Relaxed structures from a DFT study of interstitial Cl at the 90° Shockley partial in Si (Fd-3m)

They can include metastable forms and reference structures, such as a clean host or a free molecule. Learned potentials proposed many of the starting structures, and made any amorphous part.

The defect in the dipole's cell (ClSi576, charge -1), relaxed in r2SCAN:
577
Lattice="18.8602 -18.9094 0.0129 21.0645 18.9094 -0.0214 0 0 15.3992" pbc="T T T"
Si 19.652 -16.149 0.016
Si 21.837 -15.347 0.017
Si 15.076 -12.998 0.013
Si 21.742 -12.99 0.013
Si 17.296 -12.203 0.015
Si 23.926 -12.16 0.011
Si 10.545 -9.857 0.008
Si 17.263 -9.837 0.011
Si 23.9 -9.819 0.008
Si 19.487 -9.053 0.01
Si 19.516 -6.692 0.01
Si 26.127 -6.697 0.001
Si 8.258 -5.884 0.009
Si 15.068 -5.896 0.004
Si 21.742 -5.903 0.007
Si 28.34 -5.928 0.023
Si 28.386 -3.584 0.033
Si 15.164 -3.53 0.003
Si 21.843 -3.544 0.006
Si 3.684 -2.758 0.02
Si 17.436 -2.756 0.003
Si 24.075 -2.754 -0.002
Si 17.729 -0.406 0.011
Si 1.099 0.398 0.028
Si 20.252 2.746 0.004
Si 34.019 2.717 0.007
Si 7.343 2.791 0.001
Si 13.742 2.896 0.017
Si 22.502 3.541 0.003
Si 29.289 3.469 0.021
Si 36.233 3.545 0.007
Si 15.951 3.607 0.007
Si 16.014 5.942 0.011
Si 22.615 5.9 0.002
Si 29.35 5.854 0.002
Si 18.225 6.71 0.003
Si 24.86 6.675 0.005
Si 31.605 6.657 -0.014
Si 24.892 9.043 0.002
Si 11.643 9.066 -0.008
Si 18.248 9.055 0.006
Si 13.848 9.832 0.028
Si 20.457 9.845 -0.002
Si 27.127 9.829 0.012
Si 20.425 12.2 -0.004
Si 27.102 12.204 0.001
Si 16.023 12.936 -0.012
Si 22.633 12.993 -0.005
Si 22.541 15.352 -0.006
Si 18.104 16.134 -0.003
Si 3.359 -0.398 0.079
Si 7.633 0.428 0.071
Si 13.824 12.166 0.065
Si 30.598 -2.832 0.168
Si 13.345 0.614 0.263
Si 31.142 -0.594 0.71
Si 11.133 0.618 1.256
Si 33.4 -0.616 1.684
Si 11.717 -3.426 1.805
Si 27.542 -0.466 1.845
Si 10.578 2.87 1.76
Si 16.34 -16.144 1.946
Si 18.536 -15.346 1.94
Si 18.427 -12.989 1.937
Si 25.026 -12.958 1.923
Si 13.911 -12.239 1.935
Si 20.632 -12.199 1.936
Si 13.9 -9.853 1.927
Si 20.596 -9.844 1.932
Si 27.188 -9.816 1.907
Si 16.137 -9.055 1.938
Si 29.405 -9.09 1.928
Si 9.43 -9.044 1.941
Si 22.803 -9.046 1.934
Si 29.4 -6.77 1.936
Si 16.167 -6.682 1.94
Si 22.826 -6.699 1.931
Si 9.434 -6.639 1.929
Si 18.412 -5.905 1.936
Si 25.037 -5.92 1.925
Si 11.685 -5.825 1.868
Si 25.118 -3.574 1.926
Si 4.835 -3.535 1.95
Si 18.513 -3.542 1.939
Si 33.759 -2.911 1.932
Si 20.762 -2.752 1.929
Si 14.053 -2.702 1.908
Si 21.033 -0.4 1.911
Si 23.3 0.388 1.86
Si 37.732 0.402 1.922
Si 23.612 2.737 1.915
Si 4.08 2.761 1.934
Si 16.963 2.756 1.937
Si 32.729 3.433 1.897
Si 19.189 3.545 1.933
Si 25.905 3.483 1.912
Si 6.23 3.609 1.905
Si 12.711 3.733 1.922
Si 32.736 5.83 1.897
Si 19.296 5.9 1.929
Si 25.987 5.862 1.918
Si 12.735 6.04 1.931
Si 14.949 6.743 1.936
Si 21.521 6.695 1.927
Si 8.343 6.771 1.862
Si 28.264 9.028 1.935
Si 14.953 9.071 1.948
Si 21.556 9.054 1.927
Si 17.154 9.848 1.93
Si 23.781 9.844 1.925
Si 17.119 12.19 1.929
Si 23.756 12.209 1.924
Si 19.314 12.982 1.921
Si 25.979 13.008 1.926
Si 19.222 15.329 1.915
Si 21.403 16.142 1.916
Si 21.098 18.504 1.921
Si 31.591 -5.995 2.029
Si 27.326 -2.809 1.951
Si 7.058 -2.706 1.956
Si 14.525 -0.373 2.009
Si 4.485 0.414 2.002
Si 16.741 0.401 1.96
Si 30.332 2.666 1.983
Si 28.249 6.63 1.956
Si 31.569 -3.668 2.103
Si 6.796 -0.339 2.107
Si 29.693 0.341 2.309
Si 11.231 -0.342 3.462
Cl 31.839 1.153 3.602
Si 34.37 0.324 3.697
Si 9.469 3.687 3.696
Si 26.088 -9.069 3.839
Si 12.775 -9.034 3.845
Si 12.79 -6.634 3.824
Si 24.065 -2.761 3.848
Si 10.657 -2.649 3.753
Si 24.277 -0.405 3.821
Si 36.643 -0.441 3.811
Si 1.11 0.403 3.85
Si 26.493 0.354 3.766
Si 34.043 2.708 3.788
Si 13.683 2.784 3.827
Si 22.518 3.537 3.843
Si 36.248 3.56 3.838
Si 22.628 5.901 3.846
Si 9.451 6.011 3.764
Si 31.612 6.627 3.844
Si 24.876 6.679 3.841
Si 24.91 9.056 3.844
Si 20.415 12.191 3.85
Si 27.145 12.251 3.846
Si 22.622 12.984 3.847
Si 22.522 15.341 3.843
Si 18.137 16.125 3.846
Si 19.652 -16.147 3.87
Si 21.836 -15.343 3.871
Si 15.084 -12.992 3.856
Si 21.736 -12.993 3.862
Si 17.301 -12.199 3.86
Si 23.927 -12.194 3.857
Si 10.547 -9.878 3.86
Si 23.889 -9.852 3.855
Si 17.27 -9.839 3.858
Si 19.492 -9.055 3.858
Si 19.52 -6.697 3.856
Si 26.088 -6.742 3.85
Si 28.302 -6.034 3.855
Si 15.052 -5.871 3.863
Si 21.742 -5.904 3.856
Si 8.322 -5.805 3.863
Si 28.319 -3.727 3.865
Si 34.834 -3.611 3.886
Si 15.123 -3.494 3.869
Si 21.842 -3.55 3.851
Si 8.31 -3.39 3.854
Si 3.657 -2.766 3.865
Si 17.416 -2.743 3.866
Si 3.34 -0.405 3.872
Si 17.716 -0.393 3.921
Si 13.427 0.426 3.9
Si 19.986 0.395 3.871
Si 20.267 2.746 3.854
Si 26.98 2.688 3.87
Si 7.297 2.894 3.857
Si 15.899 3.556 3.857
Si 29.354 5.813 3.909
Si 15.991 5.908 3.859
Si 18.207 6.688 3.852
Si 11.643 6.778 3.852
Si 18.237 9.038 3.851
Si 11.639 9.098 3.86
Si 13.856 9.826 3.88
Si 20.446 9.836 3.852
Si 27.149 9.859 3.853
Si 13.841 12.149 3.915
Si 16.024 12.958 3.866
Si 30.445 -2.84 4.034
Si 29.312 3.416 3.974
Si 7.706 0.604 4.123
Si 29.798 -0.608 4.563
Si 9.908 0.609 5.124
Si 27.623 -0.645 5.548
Si 10.446 2.854 5.628
Si 11.707 -3.436 5.738
Si 33.44 -0.439 5.729
Si 37.734 0.396 5.726
Si 8.358 6.752 5.714
Si 16.317 -16.153 5.788
Si 18.519 -15.358 5.798
Si 18.417 -12.999 5.789
Si 25.025 -12.943 5.796
Si 13.942 -12.21 5.779
Si 20.623 -12.209 5.789
Si 20.586 -9.855 5.786
Si 13.915 -9.835 5.769
Si 27.195 -9.825 5.76
Si 9.429 -9.051 5.785
Si 22.792 -9.065 5.78
Si 29.4 -9.058 5.795
Si 16.149 -9.049 5.78
Si 16.178 -6.682 5.778
Si 22.808 -6.722 5.782
Si 29.397 -6.735 5.802
Si 9.432 -6.649 5.784
Si 25.015 -5.956 5.777
Si 31.599 -5.982 5.845
Si 18.421 -5.906 5.781
Si 11.679 -5.834 5.762
Si 4.819 -3.552 5.781
Si 25.066 -3.626 5.781
Si 18.526 -3.548 5.779
Si 27.268 -2.922 5.776
Si 20.775 -2.753 5.779
Si 33.72 -2.797 5.791
Si 7.028 -2.709 5.771
Si 14.014 -2.696 5.817
Si 21.053 -0.404 5.79
Si 4.322 0.408 5.824
Si 16.582 0.408 5.844
Si 23.29 0.399 5.771
Si 23.594 2.749 5.779
Si 4.083 2.773 5.784
Si 16.95 2.75 5.784
Si 19.185 3.538 5.775
Si 25.869 3.518 5.774
Si 32.878 3.49 5.761
Si 6.238 3.631 5.801
Si 12.657 3.587 5.753
Si 12.703 5.932 5.762
Si 19.294 5.897 5.776
Si 25.974 5.886 5.775
Si 32.788 5.864 5.766
Si 14.914 6.7 5.784
Si 21.522 6.686 5.772
Si 28.23 6.662 5.804
Si 14.936 9.04 5.8
Si 21.555 9.046 5.774
Si 28.256 9.047 5.785
Si 17.145 9.816 5.778
Si 23.781 9.831 5.771
Si 17.123 12.157 5.776
Si 23.751 12.197 5.769
Si 19.311 12.979 5.778
Si 25.972 12.993 5.77
Si 19.227 15.332 5.777
Si 21.411 16.145 5.773
Si 21.127 18.512 5.76
Si 31.579 -3.656 5.898
Si 6.529 -0.374 5.883
Si 14.26 -0.334 5.946
Si 30.633 2.661 5.895
Si 31.212 0.338 6.202
Si 9.814 -0.373 7.308
Si 10.407 -2.682 7.595
Si 24.432 -0.411 7.646
Si 26.747 0.329 7.55
Si 34.52 0.36 7.625
Si 9.466 3.679 7.587
Si 9.443 6.001 7.641
Si 19.652 -16.149 7.723
Si 21.837 -15.347 7.722
Si 15.072 -13.003 7.711
Si 21.742 -12.99 7.714
Si 17.293 -12.205 7.715
Si 23.925 -12.16 7.713
Si 10.548 -9.872 7.711
Si 17.261 -9.84 7.711
Si 23.9 -9.819 7.708
Si 12.783 -9.056 7.695
Si 19.486 -9.054 7.711
Si 26.107 -9.036 7.686
Si 12.811 -6.67 7.673
Si 19.515 -6.693 7.711
Si 26.126 -6.698 7.701
Si 8.258 -5.885 7.707
Si 15.066 -5.898 7.704
Si 21.742 -5.904 7.708
Si 28.339 -5.93 7.725
Si 28.383 -3.586 7.732
Si 34.812 -3.64 7.692
Si 8.185 -3.511 7.697
Si 15.163 -3.531 7.703
Si 21.844 -3.544 7.71
Si 3.683 -2.757 7.722
Si 17.436 -2.757 7.704
Si 24.077 -2.756 7.703
Si 17.73 -0.407 7.712
Si 36.734 -0.412 7.672
Si 1.102 0.398 7.742
Si 19.967 0.396 7.693
Si 20.254 2.746 7.704
Si 27.021 2.691 7.664
Si 34.019 2.698 7.705
Si 7.342 2.792 7.701
Si 13.741 2.896 7.715
Si 29.332 3.433 7.742
Si 22.504 3.54 7.703
Si 36.229 3.541 7.703
Si 15.949 3.608 7.705
Si 29.358 5.828 7.719
Si 16.013 5.943 7.709
Si 22.616 5.899 7.702
Si 31.61 6.635 7.688
Si 11.646 6.744 7.682
Si 18.225 6.71 7.702
Si 24.862 6.673 7.702
Si 24.893 9.041 7.701
Si 11.643 9.067 7.69
Si 18.248 9.056 7.706
Si 13.848 9.833 7.725
Si 20.457 9.845 7.7
Si 27.128 9.827 7.712
Si 20.425 12.199 7.702
Si 27.102 12.203 7.7
Si 16.023 12.937 7.694
Si 22.633 12.993 7.697
Si 22.541 15.352 7.697
Si 18.108 16.131 7.693
Si 3.361 -0.397 7.788
Si 7.632 0.429 7.771
Si 13.824 12.167 7.758
Si 30.598 -2.847 7.868
Si 13.344 0.614 7.961
Si 31.132 -0.605 8.396
Si 11.132 0.618 8.954
Si 33.341 -0.608 9.384
Si 11.717 -3.426 9.504
Si 10.578 2.87 9.459
Si 16.327 -16.149 9.643
Si 18.528 -15.347 9.646
Si 18.424 -12.99 9.638
Si 25.027 -12.958 9.623
Si 13.896 -12.261 9.634
Si 20.631 -12.199 9.636
Si 13.891 -9.868 9.627
Si 20.597 -9.843 9.632
Si 27.188 -9.818 9.607
Si 16.13 -9.066 9.638
Si 29.405 -9.093 9.627
Si 9.43 -9.044 9.637
Si 22.805 -9.042 9.634
Si 29.401 -6.774 9.635
Si 16.163 -6.689 9.64
Si 22.832 -6.692 9.632
Si 9.433 -6.639 9.627
Si 18.409 -5.909 9.637
Si 25.048 -5.909 9.626
Si 11.684 -5.825 9.567
Si 25.136 -3.557 9.628
Si 4.835 -3.534 9.649
Si 18.511 -3.545 9.64
Si 33.748 -2.9 9.635
Si 20.76 -2.754 9.631
Si 14.052 -2.702 9.607
Si 21.031 -0.401 9.614
Si 27.605 -0.429 9.587
Si 23.3 0.388 9.565
Si 37.714 0.399 9.624
Si 23.613 2.737 9.617
Si 4.084 2.761 9.636
Si 16.96 2.757 9.634
Si 32.732 3.378 9.621
Si 19.185 3.546 9.629
Si 25.909 3.486 9.611
Si 6.233 3.609 9.606
Si 12.711 3.733 9.62
Si 32.718 5.794 9.613
Si 19.295 5.9 9.627
Si 25.987 5.864 9.618
Si 12.735 6.04 9.63
Si 14.949 6.744 9.634
Si 21.519 6.695 9.625
Si 8.344 6.77 9.562
Si 28.264 9.029 9.636
Si 14.952 9.072 9.646
Si 21.555 9.055 9.627
Si 17.154 9.847 9.631
Si 23.78 9.844 9.623
Si 17.118 12.189 9.632
Si 23.756 12.209 9.624
Si 19.31 12.988 9.625
Si 25.978 13.01 9.624
Si 19.212 15.339 9.62
Si 21.399 16.142 9.619
Si 21.087 18.502 9.631
Si 31.593 -6.009 9.727
Si 27.354 -2.787 9.659
Si 7.059 -2.705 9.656
Si 14.522 -0.373 9.707
Si 4.49 0.415 9.705
Si 16.738 0.402 9.658
Si 30.375 2.647 9.731
Si 28.249 6.63 9.656
Si 31.572 -3.685 9.799
Si 6.8 -0.338 9.808
Si 29.8 0.34 10.044
Si 11.232 -0.341 11.16
Si 34.25 0.332 11.394
Si 9.472 3.686 11.395
Si 26.09 -9.067 11.539
Si 12.774 -9.035 11.544
Si 12.789 -6.635 11.522
Si 24.069 -2.76 11.548
Si 10.657 -2.648 11.452
Si 24.283 -0.406 11.522
Si 36.568 -0.416 11.496
Si 1.11 0.403 11.55
Si 26.502 0.367 11.474
Si 33.981 2.7 11.523
Si 13.682 2.784 11.526
Si 22.511 3.539 11.538
Si 36.209 3.526 11.537
Si 22.625 5.902 11.544
Si 9.452 6.01 11.464
Si 31.607 6.631 11.547
Si 24.872 6.682 11.539
Si 24.909 9.059 11.542
Si 27.146 9.867 11.548
Si 27.144 12.256 11.543
Si 22.621 12.984 11.547
Si 22.52 15.34 11.543
Si 18.108 16.145 11.544
Si 19.653 -16.147 11.569
Si 21.838 -15.342 11.57
Si 15.064 -13.016 11.556
Si 21.737 -12.992 11.561
Si 17.287 -12.217 11.56
Si 23.928 -12.193 11.557
Si 10.545 -9.874 11.558
Si 17.261 -9.852 11.557
Si 23.891 -9.85 11.555
Si 19.486 -9.062 11.557
Si 19.518 -6.702 11.556
Si 26.093 -6.74 11.55
Si 28.308 -6.036 11.556
Si 15.05 -5.872 11.562
Si 21.742 -5.906 11.555
Si 8.321 -5.802 11.56
Si 28.329 -3.729 11.566
Si 21.843 -3.551 11.551
Si 34.815 -3.611 11.588
Si 15.121 -3.494 11.568
Si 8.311 -3.389 11.552
Si 3.657 -2.767 11.565
Si 17.412 -2.744 11.565
Si 3.341 -0.406 11.571
Si 17.709 -0.393 11.619
Si 13.427 0.427 11.599
Si 19.976 0.396 11.568
Si 20.261 2.747 11.551
Si 26.98 2.697 11.574
Si 7.301 2.894 11.557
Si 15.898 3.557 11.556
Si 29.352 5.821 11.612
Si 15.99 5.909 11.559
Si 18.207 6.687 11.551
Si 11.644 6.776 11.552
Si 18.238 9.035 11.55
Si 11.639 9.095 11.559
Si 13.857 9.82 11.581
Si 20.445 9.837 11.552
Si 13.841 12.141 11.616
Si 20.413 12.194 11.55
Si 16.02 12.956 11.566
Si 30.461 -2.861 11.734
Si 29.323 3.42 11.681
Si 7.711 0.604 11.823
Si 29.897 -0.61 12.253
Si 9.911 0.609 12.825
Si 27.674 -0.615 13.226
Si 10.448 2.853 13.328
Si 11.707 -3.435 13.437
Si 33.406 -0.427 13.426
Si 37.704 0.393 13.414
Si 8.358 6.751 13.414
Si 21.11 18.51 13.446
Si 16.305 -16.156 13.488
Si 18.513 -15.359 13.491
Si 18.416 -12.999 13.488
Si 25.026 -12.943 13.495
Si 13.94 -12.211 13.482
Si 20.624 -12.209 13.487
Si 20.587 -9.853 13.485
Si 13.913 -9.835 13.468
Si 27.195 -9.826 13.46
Si 16.148 -9.05 13.48
Si 22.794 -9.06 13.479
Si 29.401 -9.062 13.494
Si 9.426 -9.042 13.482
Si 16.177 -6.683 13.476
Si 22.814 -6.714 13.481
Si 29.397 -6.741 13.503
Si 9.431 -6.644 13.481
Si 31.6 -5.994 13.548
Si 18.42 -5.907 13.479
Si 25.024 -5.944 13.476
Si 11.679 -5.832 13.46
Si 4.82 -3.552 13.48
Si 25.083 -3.609 13.479
Si 18.524 -3.549 13.477
Si 27.293 -2.899 13.472
Si 20.772 -2.753 13.476
Si 33.701 -2.791 13.491
Si 7.029 -2.71 13.469
Si 14.013 -2.695 13.517
Si 21.043 -0.403 13.483
Si 4.327 0.408 13.52
Si 16.579 0.409 13.544
Si 23.275 0.403 13.46
Si 4.087 2.773 13.481
Si 16.948 2.751 13.483
Si 23.582 2.752 13.471
Si 19.183 3.538 13.474
Si 25.853 3.526 13.469
Si 32.854 3.504 13.479
Si 6.241 3.631 13.499
Si 12.659 3.587 13.454
Si 12.703 5.932 13.463
Si 19.293 5.897 13.476
Si 25.967 5.894 13.474
Si 32.781 5.879 13.468
Si 14.915 6.699 13.486
Si 21.521 6.686 13.471
Si 28.221 6.681 13.496
Si 14.936 9.038 13.502
Si 21.555 9.046 13.472
Si 28.252 9.061 13.477
Si 17.146 9.813 13.476
Si 23.781 9.832 13.471
Si 17.122 12.153 13.473
Si 23.751 12.197 13.468
Si 19.306 12.987 13.474
Si 25.972 12.993 13.469
Si 19.215 15.345 13.472
Si 21.405 16.145 13.469
Si 31.573 -3.671 13.609
Si 6.533 -0.374 13.581
Si 14.259 -0.333 13.645
Si 30.623 2.682 13.596
Si 31.217 0.369 13.907
Si 9.816 -0.373 15.009
Si 26.726 0.333 15.221
Si 10.407 -2.682 15.295
Si 24.419 -0.408 15.326
Si 34.521 0.374 15.302
Si 9.466 3.678 15.287
Si 9.443 6.001 15.341
Si 12.784 -9.051 15.394
Si 26.107 -9.036 15.385
Si 12.812 -6.666 15.372
Si 34.81 -3.641 15.386
Si 8.185 -3.511 15.397
Si 36.731 -0.407 15.374
Si 19.966 0.397 15.391
Si 26.998 2.695 15.351
Si 11.646 6.744 15.383
